Relaxed structures: amorphous Sn31In30Ga22W17 oxide

A learned potential made each cell by melting and quenching, and DFT then relaxed it at 0 K.

A cell of the glass, with its volume free (Ga8In10O67Sn11W6), relaxed in r2SCAN+rVV10:
102
Lattice="11.1233 0 0 0 11.1233 0 0 0 11.1233" pbc="T T T"
In 7.976 5 0.14
O 8.641 0.685 0.238
O 1.76 8.646 0.253
In 3.762 8.314 0.447
O 7.022 9.28 0.49
O 9.889 4.293 0.747
O 7.189 3.128 0.916
O 3.573 1.331 1.084
O 0.293 6.683 1.064
Ga 5.252 5.626 1.301
In 9.198 2.443 1.415
O 10.926 1.227 1.566
Sn 1.667 1.896 1.689
O 6.998 5.838 1.822
In 8.413 7.665 1.801
O 9.383 9.573 1.763
O 4.627 3.778 2.015
O 1.534 3.926 1.99
O 3.793 6.595 1.951
O 4.187 9.232 2.237
O 1.875 10.974 2.211
O 5.676 0.57 2.29
Sn 11.037 5.094 2.254
In 7.505 10.61 2.265
Sn 11.12 10.289 2.394
Ga 3.854 11.059 2.483
Sn 6.273 2.541 2.658
O 8.095 1.492 2.923
O 9.557 6.366 2.987
O 6.992 8.605 3.033
O 9.8 3.72 3.394
O 2.516 2.164 3.579
In 3 4.308 3.575
Sn 4.175 7.697 3.617
O 1.15 5.67 3.81
O 0.28 8.811 3.758
O 10.199 0.077 3.951
O 7.062 3.967 3.997
Sn 8.591 5.213 4.33
O 4.266 5.816 4.426
O 3.791 10.839 4.386
In 9.595 1.927 4.54
O 5.515 2.075 4.518
O 7.079 10.566 4.62
O 7.315 6.684 4.854
O 2.588 8.005 4.867
W 7.297 8.499 4.935
O 9.047 8.755 4.949
Ga 5.427 0.287 5.001
Sn 0.543 7.178 5.003
O 5.251 8.531 5.087
Ga 1.877 1.504 5.179
Ga 10.667 9.984 5.311
O 1.245 10.929 5.397
O 0.313 2.545 5.493
Ga 6.691 3.104 5.645
O 10.176 5.554 5.609
Ga 2.647 9.779 5.554
O 2.785 4.009 5.79
O 8.114 1.961 5.952
In 3.448 6.115 6.32
Sn 0.765 4.267 6.405
O 7.829 4.615 6.394
O 0.228 8.566 6.401
O 3.172 1.587 6.539
O 1.387 6.154 6.613
In 7.764 0.046 6.795
O 7.06 8.933 6.769
O 9.718 10.601 6.813
O 5.661 0.067 6.856
O 5.375 3.239 6.916
O 3.23 9.733 7.239
Sn 5.095 9.238 7.382
W 3.704 2.988 7.552
O 4.548 7.284 7.571
W 8.904 5.175 7.761
O 9.199 6.895 7.809
O 10.458 4.232 7.88
O 1.718 3.265 8.003
O 3.771 4.865 8.11
In 10.101 8.923 8.062
O 8.201 1.012 8.638
O 6.696 6.733 8.999
O 8.271 9.207 9.118
O 4.137 2.311 9.187
O 8.177 4.516 9.245
Sn 4.745 6.21 9.282
O 5.519 9.196 9.36
O 11.1 7.817 9.494
O 10.576 10.578 9.507
Ga 0.826 3.517 9.613
W 9.513 0.827 9.801
O 10.503 2.345 9.861
O 0.89 5.295 10.007
O 2.961 6.893 10.051
W 7.06 8.313 10.068
W 1.099 7.041 10.586
O 4.922 4.682 10.727
O 1.992 2.762 10.872
O 8.366 7.076 10.937
Sn 3.991 2.952 11.11
O 5.416 7.185 11.058

A cell of the glass, with its volume free (Ga7In11O67Sn11W6), relaxed in r2SCAN+rVV10:
102
Lattice="11.029 0 0 0 11.029 0 0 0 11.029" pbc="T T T"
In 6.555 10.27 0.176
O 10.572 2.679 0.324
O 0.67 5.58 0.421
O 5.579 8.317 0.449
Sn 8.864 1.643 0.538
Sn 9.789 8.96 0.454
O 10.019 11.005 0.489
In 9.751 4.799 0.613
In 3.556 9.47 0.56
O 4.803 2.902 0.741
O 3.281 5.125 0.659
O 6.424 5.764 0.826
O 2.482 7.769 0.891
Sn 0.929 1.284 0.955
O 7.963 9.015 1.212
O 1.754 10.552 1.304
O 7.471 0.466 1.776
O 2.142 2.789 1.806
Sn 7.163 7.274 1.813
O 8.525 3.196 1.996
O 8.845 6.195 1.988
Sn 1.797 4.87 2.071
O 10.596 8.39 2.181
O 4.029 0.965 2.421
W 4.146 2.737 2.363
O 10.86 4.597 2.545
In 1.586 8.785 2.602
O 10.663 1.372 2.722
O 3.706 9.414 2.78
Ga 10.302 6.653 3.043
O 1.185 6.55 3.138
O 5.707 2.915 3.244
Ga 10.07 3.14 3.306
O 3.365 4.198 3.403
Ga 7.355 3.741 3.488
W 7.509 0.163 3.599
O 6.783 7.946 3.6
O 3.505 6.813 4.02
Ga 3.857 10.998 3.976
O 6.471 5.264 4.121
O 5.877 10.633 4.06
O 1.953 0.212 4.197
In 4.869 8.342 4.216
O 8.77 10.11 4.174
O 7.816 1.725 4.332
O 8.892 4.195 4.399
Ga 0.315 1.073 4.461
O 9.486 7.164 4.622
O 0.163 2.855 4.817
O 1.143 8.555 4.799
Ga 1.841 6.772 4.94
In 4.558 5.295 4.975
O 3.978 1.601 5.126
In 7.545 6.645 5.321
O 3.848 9.714 5.456
In 9.988 8.907 5.586
O 0.591 5.658 5.806
O 10.966 10.773 5.753
Sn 1.93 10.202 5.94
O 5.503 7.149 5.992
In 10.007 4.24 6.131
O 4.822 3.791 6.429
O 3.005 6.163 6.498
O 7.96 8.55 6.524
O 9.52 2.2 6.66
W 3.688 2.43 6.697
O 2.161 3.325 6.753
O 8.467 5.655 6.952
O 2.787 0.579 7.23
O 2.113 8.727 7.265
O 7.613 10.959 7.264
In 4.037 7.8 7.388
Sn 1.509 5.28 7.569
O 10.325 8.22 7.746
W 8.392 1.508 7.812
O 7.164 2.786 8.04
W 7.126 9.134 8.037
O 5.381 9.449 7.955
O 10.662 4.782 8.157
O 0.408 10.632 8.319
O 4.277 2.091 8.508
Sn 9.281 6.23 8.678
W 0.788 8.979 8.681
O 1.272 6.961 8.817
O 6.958 7.396 8.796
Sn 3.266 0.402 9.208
O 2.425 4.722 9.202
O 9.258 1.33 9.308
O 3.979 7.105 9.386
O 5.484 4.621 9.568
O 2.637 9.599 9.554
O 7.827 9.837 9.573
Ga 6.999 3.604 9.756
O 8.504 4.701 9.93
In 3.651 3.479 10.168
Sn 5.665 6.551 10.226
O 2.26 1.683 10.359
O 9.28 7.214 10.414
O 0.4 8.812 10.43
Sn 2.233 6.408 10.479
O 4.713 10.961 10.62
O 7.137 2.042 10.72

A cell of the glass, with its volume free (Ga8In10O65Sn10W6), relaxed in r2SCAN+rVV10:
99
Lattice="10.8302 0 0 0 10.8302 0 0 0 10.8302" pbc="T T T"
O 5.526 6.556 0.124
O 2.774 7.157 0.333
O 9.951 6.904 0.449
O 3.327 10.746 0.475
Sn 7.368 0.013 0.633
O 0.952 4.596 0.787
In 1.344 0.254 0.942
O 9.334 3.66 0.95
O 7.046 8.865 0.991
O 7.264 2.047 1.12
W 4.156 6.461 1.309
O 0.75 8.907 1.258
Ga 9.539 5.433 1.504
Sn 4.186 1.411 1.683
O 2.873 2.998 1.656
O 5.674 0.028 1.777
Sn 9.134 1.898 2.02
In 6.598 3.879 2.12
O 4.643 7.939 2.215
O 0.175 1.438 2.259
O 7.842 5.647 2.282
O 5.021 5.161 2.487
O 2.751 5.828 2.604
O 8.467 10.769 2.619
Ga 5.917 9.227 2.665
O 10.751 5.722 2.81
In 1.218 7.337 2.76
O 2.652 0.539 2.896
O 5.004 2.616 3.106
O 10.084 8.38 3.338
O 8.128 2.979 3.41
Sn 3.5 4.034 3.423
O 7.314 8.611 3.841
O 2.333 8.581 3.988
W 9.118 9.605 4.087
In 1.014 1.459 4.161
In 7.7 6.48 4.156
O 5.054 9.917 4.223
Ga 3.246 10.138 4.178
O 1.771 3.355 4.278
O 10.294 0.042 4.548
In 0.2 4.668 4.567
O 6.741 4.447 4.86
O 1.338 6.512 5.012
O 9.933 2.828 5.101
O 9.361 5.834 5.108
O 4.611 6.925 5.117
W 8.141 3.212 5.367
O 2.309 0.42 5.485
O 3.868 4.382 5.496
Ga 2.869 7.449 5.534
In 5.554 8.649 5.819
O 9.057 8.871 5.795
O 7.36 1.719 5.96
Ga 5.386 5.387 5.971
O 6.891 6.759 6.176
In 10.617 7.06 6.255
O 3.431 9.126 6.343
O 0.422 4.772 6.773
O 0.76 8.938 6.768
O 8.379 4.162 6.89
O 6.796 9.762 6.944
W 1.866 10.282 7.059
In 2.517 4.561 7.234
O 2.9 6.633 7.384
O 0.734 0.724 7.628
O 4.796 0.757 7.785
Sn 6.797 0.793 7.768
O 9.318 7.138 7.794
O 5.773 5.016 7.879
Sn 7.652 5.869 7.93
Sn 8.402 8.944 7.858
O 8.8 0.107 8.018
Ga 10.418 4.243 8.35
O 3.435 3.323 8.594
O 2.624 9.995 8.694
O 6.877 2.534 8.758
O 7.047 7.633 8.766
O 9.824 2.577 8.919
Ga 10.228 0.773 9.104
O 1.265 4.507 9.13
In 2.967 7.745 9.122
O 8.893 4.945 9.272
O 0.833 7.748 9.26
Sn 5.167 3.656 9.472
Sn 4.367 0.053 9.593
O 4.657 8.828 9.615
O 6.512 10.639 9.672
O 9.04 9.007 9.854
Sn 8.244 3.119 10.144
O 0.318 10.324 10.114
Ga 6.229 8.146 10.319
O 1.488 2.025 10.486
W 10.627 8.409 10.533
O 4.751 1.915 10.566
W 2.09 3.727 10.681
O 6.626 4.232 10.736
O 9.09 0.985 10.829
O 3.758 4.722 10.77

A cell of the glass, with its volume free (Ga7In11O67Sn11W6), relaxed in r2SCAN+rVV10:
102
Lattice="11.0239 0 0 0 11.0239 0 0 0 11.0239" pbc="T T T"
O 3.309 7.223 0.096
O 0.251 3.529 0.241
O 8.164 8.774 0.21
O 8.52 3.823 0.428
O 0.185 7.793 0.436
O 3.003 9.956 0.697
O 5.591 8.795 0.81
Ga 2.773 5.514 0.858
O 6.695 6.059 0.994
O 5.919 3.517 1.118
Sn 7.508 2.298 1.439
O 2.612 3.501 1.397
O 9.309 1.447 1.491
Sn 4.341 2.291 1.695
O 1.116 5.717 1.752
In 7.402 7.781 1.777
O 5.955 0.928 1.924
O 0.355 10.301 2.09
Sn 0.586 3.844 2.219
O 3.933 5.803 2.226
Ga 0.241 7.384 2.257
O 3.051 1.047 2.647
Sn 2.39 10.06 2.643
W 10.155 0.39 2.747
In 5.854 5.097 2.675
O 9.38 7.759 2.684
O 0.475 1.875 2.819
O 8.553 10.398 2.888
O 1.655 8.282 3.165
O 4.681 3.394 3.417
O 9.916 3.966 3.375
In 6.157 10.501 3.402
O 7.542 2.701 3.451
O 6.825 8.507 3.635
O 4.188 9.646 3.66
O 7.63 5.377 3.855
O 1.681 3.882 3.963
In 3.269 5.21 4.107
O 0.077 6.487 4.061
Sn 1.97 1.907 4.271
Sn 8.781 8.78 4.332
O 10.315 0.371 4.502
W 8.526 3.951 4.511
O 5.16 5.907 4.586
O 2.046 10.866 4.612
O 6.019 0.863 4.949
Ga 5.311 2.568 4.953
O 3.539 2.354 5.448
O 10.551 8.835 5.389
O 2.46 6.446 5.514
W 0.833 7.248 5.471
Sn 3.561 9.647 5.569
O 8.014 10.264 5.607
O 8.803 2.308 5.777
O 6.472 3.584 5.936
In 6.285 6.989 5.859
O 9.223 4.777 5.965
O 8.277 7.632 5.956
Ga 7.537 0.989 6.076
O 0.978 1.76 6.084
O 1.877 8.816 6.173
In 0.547 10.582 6.163
O 5.236 8.817 6.341
O 0.001 6.383 6.753
O 3.825 10.987 7.056
In 10.348 2.505 7.237
In 2.843 1.981 7.347
In 8.861 9.37 7.301
O 10.012 0.18 7.426
O 2.053 4.213 7.366
O 7.136 5.854 7.471
Ga 5.967 4.343 7.589
O 4.577 5.667 7.647
O 6.654 0.867 7.738
Sn 9.14 5.96 7.677
Sn 5.46 10.108 7.96
O 4.593 2.876 8.095
W 2.909 5.408 8.349
O 9.794 7.833 8.331
O 2.056 6.889 8.4
O 1.215 10.414 8.369
O 9.911 4.205 8.465
O 7.219 9.295 8.55
O 1.281 2.015 8.701
O 4.318 8.744 9.087
O 9.86 1.765 9.326
O 6.583 3.897 9.344
W 0.08 0.29 9.412
Sn 5.715 1.952 9.487
O 5.385 10.925 9.824
O 8.701 6.131 9.872
O 9.819 10.081 9.917
O 2.851 4.745 10.102
Ga 9.804 3.423 10.184
Sn 9.697 7.918 10.307
In 7.507 10.453 10.295
In 2.044 2.626 10.545
O 7.364 1.458 10.593
Ga 7.36 5.041 10.633
O 4.062 2 10.736
O 0.974 0.682 10.891
W 4.095 8.779 10.873

A cell of the glass, with its volume free (Ga8In10O67Sn11W6), relaxed in r2SCAN+rVV10:
102
Lattice="11.136 0 0 0 11.136 0 0 0 11.136" pbc="T T T"
O 8.46 1.282 0.136
O 0.094 2.409 0.449
W 4.637 2.697 0.439
Sn 9.237 5.951 0.361
Sn 7.867 3.073 0.693
O 4.182 4.476 0.744
O 0.018 5.818 0.742
O 4.839 7.426 0.886
In 6.743 11.121 0.933
O 7.471 9.146 1.013
O 10.372 10.725 1
O 2.544 9.27 1.168
W 10.919 1.167 1.678
O 3.679 1.866 1.697
In 9.537 8.943 1.651
O 8.499 4.585 1.757
Ga 3.213 7.638 1.864
O 5.122 10.305 1.946
O 6.281 2.687 2.007
O 8.845 7.028 2.073
O 1.33 0.738 2.38
In 6.031 8.457 2.435
In 3.279 11.021 2.382
O 7.914 0.489 2.612
O 2.209 6.163 2.553
O 9.987 2.12 2.86
O 11.135 7.798 3.107
Sn 8.352 5.76 3.512
W 0.698 6.228 3.527
O 4.169 7.895 3.454
O 4.983 4.745 3.626
O 10.548 4.902 3.641
O 9.357 9.842 3.556
O 6.657 6.854 3.682
Sn 6.034 3.123 4.023
O 6.645 9.674 4.213
W 8.025 11.09 4.296
O 3.142 0.297 4.459
O 7.862 4.018 4.459
O 6.432 1.163 4.638
Sn 4.896 6.427 4.67
O 0.781 10.121 4.66
In 9.982 3.05 4.841
O 2.33 4.25 4.907
O 0.712 1.907 5.02
O 9.141 6.883 5.063
O 9.017 1.176 5.161
O 1.124 6.568 5.202
In 10.249 8.808 5.155
O 4.624 2.761 5.533
W 1.456 0.365 5.552
In 4.768 0.602 5.829
Ga 6.916 8.898 5.904
O 8.506 9.828 5.948
O 3.637 7.445 6.077
W 3.287 4.014 6.321
O 6.399 7.176 6.347
O 4.854 5.181 6.428
O 9.739 4.221 6.638
O 5.602 9.936 6.692
O 2.9 0.125 6.9
In 8.444 6.158 6.851
O 0.177 8.403 6.878
O 0.411 0.16 7.019
Sn 1.699 7.142 7.168
O 2.621 2.683 7.367
O 2.508 5.335 7.383
Sn 4.762 7.001 7.71
O 5.142 1.053 7.998
O 7.517 4.739 8.026
O 8.554 7.706 8.232
O 7.836 1.835 8.306
Sn 9.045 3.354 8.314
O 3.062 7.947 8.502
Sn 3.261 1.211 8.643
Sn 5.51 10.317 8.643
Ga 0.204 0.172 8.84
O 10.584 2.177 8.833
O 0.482 6.699 8.84
In 10.403 8.456 8.863
O 5.694 8.323 8.982
O 9.713 10.534 9.116
O 4.961 5.711 9.275
Ga 8.418 0.615 9.478
O 0.932 9.603 9.534
Ga 6.678 5.029 9.606
O 1.576 1.102 9.682
O 3.795 10.495 9.69
O 7.114 10.415 9.796
Ga 0.806 2.816 9.918
O 1.728 4.295 9.888
O 3.685 2.598 10.051
In 7.536 8.291 10.091
O 9.02 4.141 10.297
Sn 2.616 8.947 10.255
Ga 1.085 5.871 10.393
O 6.334 3.615 10.686
O 7.372 6.311 10.736
O 9.596 7.955 10.825
O 5.613 1.238 10.974
Ga 4.259 6.033 10.974
O 2.561 6.948 10.972

A cell of the glass, with its volume free (Ga8In10O67Sn11W6), relaxed in r2SCAN+rVV10:
102
Lattice="10.9986 0 0 0 10.9986 0 0 0 10.9986" pbc="T T T"
O 7.209 2.112 0.042
In 9.788 6.15 0.088
In 2.254 2.971 0.51
Sn 7.579 4.057 0.654
O 2.857 0.907 0.823
In 10.334 1.938 0.806
W 5.651 9.571 0.773
O 2.042 5.388 0.977
Sn 4.066 5.247 1.117
O 5.314 0.265 1.22
W 2.063 10.385 1.188
O 2.338 8.178 1.33
O 7.494 10.141 1.26
O 6.061 5.324 1.352
O 0.453 10.993 1.478
In 9.14 8.928 1.572
O 9.09 4.885 1.728
O 0.735 2.897 1.948
O 10.515 6.998 1.878
O 3.719 3.434 1.987
Ga 1.312 6.742 1.951
In 7.07 1.06 2.083
O 5.258 8.552 2.223
O 7.017 3.1 2.395
O 9.2 1.192 2.548
O 7.998 7.475 2.509
In 6.205 6.709 3.034
O 2.571 10.122 3.006
Ga 9.135 6.112 3.113
O 4.079 6.237 3.079
O 10.154 9.673 3.259
Ga 4.277 2.436 3.378
In 3.309 8.24 3.544
O 5.55 1.184 3.697
O 1.538 7.03 3.764
O 2.742 1.621 4.026
In 1.021 2.792 3.983
W 9.487 0.082 4.122
Ga 6.875 3.653 4.116
O 7.653 5.305 4.179
O 7.672 10.909 4.172
O 5.031 3.786 4.471
O 10.541 4.084 4.699
O 10.553 1.459 4.833
O 9.766 6.716 4.756
O 2.151 4.535 4.861
O 4.424 9.473 4.871
Sn 0.528 5.81 5.018
Sn 3.953 5.352 5.148
Sn 2.989 0.016 5.214
O 5.667 6.489 5.151
Ga 6.391 0.855 5.329
O 7.51 2.435 5.341
O 7.128 8.461 5.651
O 9.564 10.359 5.844
O 3.358 7.227 5.939
O 1.774 9.603 5.868
In 9.383 2.916 6.148
In 7.877 6.337 6.09
O 4.567 0.859 6.258
Sn 5.216 8.163 6.295
O 1.881 1.326 6.527
O 0.817 6.528 6.817
O 6.755 10.968 6.945
Sn 8.217 9.477 6.963
O 4.305 4.745 7.075
O 8.939 4.782 7.132
Sn 1.977 8.196 7.216
O 8.839 7.598 7.475
O 0.002 3.025 7.66
O 4.468 9.497 7.667
O 6.145 7.142 7.798
Ga 10.412 6.879 8.018
W 4.869 0.245 8.089
W 1.299 1.825 8.183
O 8.56 2.333 8.196
O 5.333 2.274 8.277
O 0.247 8.54 8.275
O 0.374 0.291 8.422
O 2.697 3.127 8.353
W 4.433 3.784 8.596
O 3.271 0.614 8.732
O 8.722 10.217 8.706
Ga 9.537 3.938 8.789
O 2.851 7.475 8.787
O 5.824 4.76 9.281
O 10.535 5.558 9.268
O 6.088 0.081 9.475
Sn 7.962 0.983 9.515
Sn 10.581 9.881 9.638
Sn 6.167 6.705 9.73
O 0.979 2.168 10.095
O 3.786 3.966 10.43
O 7.839 5.775 10.391
Ga 2.968 8.059 10.477
O 6.545 8.51 10.513
O 1.464 9.634 10.506
O 9.406 3.524 10.62
O 9.557 0.398 10.674
O 9.798 8.352 10.708
O 4.404 6.788 10.821
O 3.967 9.574 10.963
